Relaxed surfaces of NiBNTh (P4/nmm)

Miller indices refer to the conventional cell with roughly a = 3.7 Å, c = 7.6 Å. A slab's termination, or an adsorbate's site, needn't be the most stable one. Unless it was free, the lattice is the bulk crystal's, which may come from another functional.

A (001) slab (4 B, 4 N, 4 Ni and 4 Th atoms), relaxed in r2SCAN+rVV10:
16
Lattice="3.6401 0 0 0 3.6401 0 0 0 28.5091" pbc="T T F"
N 2.73 2.73 7.818
Th 0.91 0.91 8.089
B 2.73 2.73 9.323
Ni 2.73 0.91 10.463
Ni 0.91 2.73 10.463
B 0.91 0.91 11.63
Th 2.73 2.73 12.874
N 0.91 0.91 13.146
N 2.73 2.73 15.363
Th 0.91 0.91 15.635
B 2.73 2.73 16.879
Ni 2.73 0.91 18.046
Ni 0.91 2.73 18.046
B 0.91 0.91 19.186
Th 2.73 2.73 20.42
N 0.91 0.91 20.69
